Relaxed surfaces of P2O5 (Fdd2)

Miller indices refer to the conventional cell with roughly a = 16.4 Å, b = 8.1 Å, c = 5.3 Å. A slab's termination, or an adsorbate's site, needn't be the most stable one. Unless it was free, the lattice is the bulk crystal's, which may come from another functional.

A (201) slab (50 O and 20 P atoms), relaxed in r2SCAN with the first 28 atoms held:
70
Lattice="8.1355 0 0 4.0677 9.7616 0 0 0 26.2233" pbc="T T F"
O 8.712 5.951 11.078
O 7.559 1.383 11.281
P 7.483 6.863 11.51
O 8.135 8.311 11.544
O 5.417 9.447 11.484
O 3.383 2.298 11.596
P 9.517 4.773 11.738
O 5.525 0.345 12.193
O 2.61 5.538 12.397
P 6.754 1.257 12.626
O 8.82 3.841 12.599
O 6.102 2.704 12.659
O 6.786 6.454 12.711
P 8.788 8.928 12.853
O 4.644 4.5 13.309
O 7.559 9.694 13.512
P 3.415 5.412 13.741
O 9.485 7.997 13.715
O 7.451 0.848 13.827
O 4.068 6.86 13.775
P 5.449 3.322 13.969
O 5.525 8.656 14.424
O 6.678 4.088 14.627
O 4.752 2.391 14.83
O 2.034 1.254 14.89
O 2.718 5.003 14.942
P 6.754 9.568 14.856
P 4.72 7.478 15.084
O 5.389 3.051 7.455
O 7.897 3.834 7.896
O 10.622 8.239 7.951
P 6.509 3.915 8.278
O 5.937 5.38 8.392
P 4.933 2.239 8.78
O 4.969 0.804 8.899
O 4.651 7.374 8.888
O 3.498 2.879 9.077
P 11.367 8.276 9.192
O 12.195 9.76 9.277
O 6.022 3.113 9.612
P 5.35 6.241 9.627
O 1.456 1.771 9.946
O 6.71 6.946 10.154
P 2.651 2.687 10.403
O 1.988 4.137 10.427
P 0.616 0.548 10.575
O 4.695 5.418 10.624
O 10.935 7.99 10.57
O 8.634 3.002 15.584
O 3.473 8.184 15.761
O 5.498 6.608 15.941
P 7.391 3.917 16.027
O 7.555 9.003 15.987
O 8.103 5.362 16.144
P 1.214 1.771 16.233
O 0.471 0.674 16.812
O 10.126 6.584 16.841
O 2.365 2.422 17.083
O 9.735 8.991 17.137
O 6.634 3.458 17.159
P 10.945 7.91 17.173
P 8.817 5.943 17.433
P 8.224 8.827 17.508
O 7.97 7.3 17.753
O 3.561 0.01 18.412
O 3.62 7.912 18.356
O 8.977 5.032 18.539
P 2.514 2.547 18.712
O 3.752 3.228 19.004
O 1.38 1.995 19.415

A (100) slab (40 O and 16 P atoms), relaxed in r2SCAN:
56
Lattice="5.3217 0 0 0 8.1355 0 0 0 30.0068" pbc="T T F"
O 1.039 0.692 6.682
O 2.934 3.639 6.675
P 1.187 0.868 8.101
P 2.72 3.56 8.095
O 2.155 2.086 8.576
O 1.944 4.911 8.644
O 5.184 1.331 8.89
O 1.539 7.609 8.867
O 3.984 3.55 9.064
P 2.325 6.306 9.414
O 3.752 6.543 9.506
P 4.894 2.555 9.871
O 0.72 3.22 10.452
O 1.507 6.105 10.782
O 3.936 1.873 10.933
O 3.27 4.633 11.926
O 0.558 0.581 12.026
P 2.065 5.412 12.108
P 4.663 1.326 12.26
O 0.787 4.7 12.704
O 3.432 0.582 12.879
O 4.775 2.636 13.14
O 2.161 6.649 13.106
P 0.64 3.486 13.728
P 3.306 7.44 13.827
O 1.864 2.796 14.079
O 4.548 6.763 14.13
O 5.181 4.157 14.944
O 2.52 8.047 15.063
O 4.525 1.271 15.928
O 1.887 5.441 15.876
P 0.646 4.764 16.18
P 3.301 0.581 16.279
O 2.114 1.432 16.867
O 4.822 5.555 16.901
O 0.771 3.485 17.128
O 3.448 7.503 17.303
P 2.002 2.741 17.747
P 4.726 6.791 17.899
O 3.219 3.486 17.981
O 0.609 7.57 18.081
O 1.276 2.194 19.074
O 4.168 6.098 19.225
O 3.381 0.848 19.555
P 2.233 1.512 20.136
O 1.091 5.66 20.501
P 4.986 5.897 20.593
O 1.323 0.517 20.943
O 2.523 2.737 21.117
O 4.2 4.595 21.14
O 4.816 1.982 21.431
O 4.605 7.292 21.362
P 0.059 0.507 21.912
P 3.848 3.2 21.906
O 0.273 0.429 23.332
O 3.7 3.375 23.325

A (111) slab (30 O and 12 P atoms), relaxed in r2SCAN with the first 16 atoms held:
42
Lattice="4.8607 0 0 -1.4566 8.481 0 0 0 26.9968" pbc="T T F"
O 1.956 3.044 11.117
O 0.452 8.131 11.582
P 1.937 3.271 12.672
O 0.974 4.533 12.726
O 0.982 2.099 13.168
O 3.194 3.401 13.38
O -0.483 6.213 13.633
O 1.947 6.573 13.731
O 0 0 13.801
P 0.845 5.46 14.009
P 0.963 1.115 14.394
P 3.275 7.031 14.436
O 2.22 0.644 14.937
O 0.935 4.789 15.289
O 0.009 1.874 15.415
O 3.365 6.961 15.88
O -0.492 4.203 7.001
P 4.024 4.441 8.408
O 2.931 5.664 8.5
O 3.012 3.236 8.893
O 1.511 7.419 9.326
O 0.2 4.676 9.442
O -0.923 7.721 9.412
O 1.968 1.169 9.504
P 2.815 6.612 9.731
P 2.941 2.283 10.102
P 0.386 8.196 10.135
O 4.149 1.764 10.72
O 2.863 6.064 11.073
P -0.048 2.065 16.949
O 3.827 3.29 17.05
O 3.81 0.836 17.363
O 1.165 2.114 17.735
O 2.337 4.907 18.008
O -0.1 5.288 18.146
O 1.394 7.173 18.059
P 3.667 4.145 18.389
P 2.474 8.231 18.462
P 1.247 5.724 18.822
O -1.149 7.861 19.124
O 3.743 3.411 19.627
O 1.368 5.775 20.254

A (110) slab (30 O and 12 P atoms), relaxed in r2SCAN with the first 14 atoms held:
42
Lattice="5.3217 0 0 0 9.1386 0 0 0 24.1614" pbc="T T F"
O 0.661 4.346 10.463
O 0.897 7.396 10.571
P 4.753 3.757 10.948
O 1.992 1.425 11.282
O 4.888 2.314 11.603
P 0.762 1.394 12.045
O 0.001 0 12.081
O 3.992 4.569 12.081
P 0.762 7.745 12.117
O 4.888 6.825 12.558
O 1.992 7.714 12.88
P 4.753 5.382 13.214
O 0.897 1.743 13.59
O 0.661 4.793 13.699
O 2.923 6.197 6.415
O 3.383 9.113 6.912
O 4.617 3.772 7.67
P 2.348 5.95 7.703
O 0.945 6.75 8.117
P 3.37 0.6 8.218
O 2.669 2.098 8.155
O 2.178 4.469 8.179
P 3.404 3.439 8.382
O 1.926 9.049 9.028
O 2.979 6.71 9.087
P 1.672 7.597 9.243
O 4.401 0.598 9.264
O 3.548 3.544 9.985
O 3.548 5.595 14.176
P 1.672 1.542 14.918
O 4.401 8.541 14.898
O 1.926 0.09 15.133
O 2.979 2.429 15.074
P 3.404 5.699 15.779
P 3.37 8.539 15.943
O 0.945 2.389 16.045
O 2.178 4.67 15.982
O 2.669 7.04 16.006
P 2.348 3.188 16.458
O 4.617 5.366 16.491
O 3.383 0.025 17.25
O 2.923 2.941 17.746
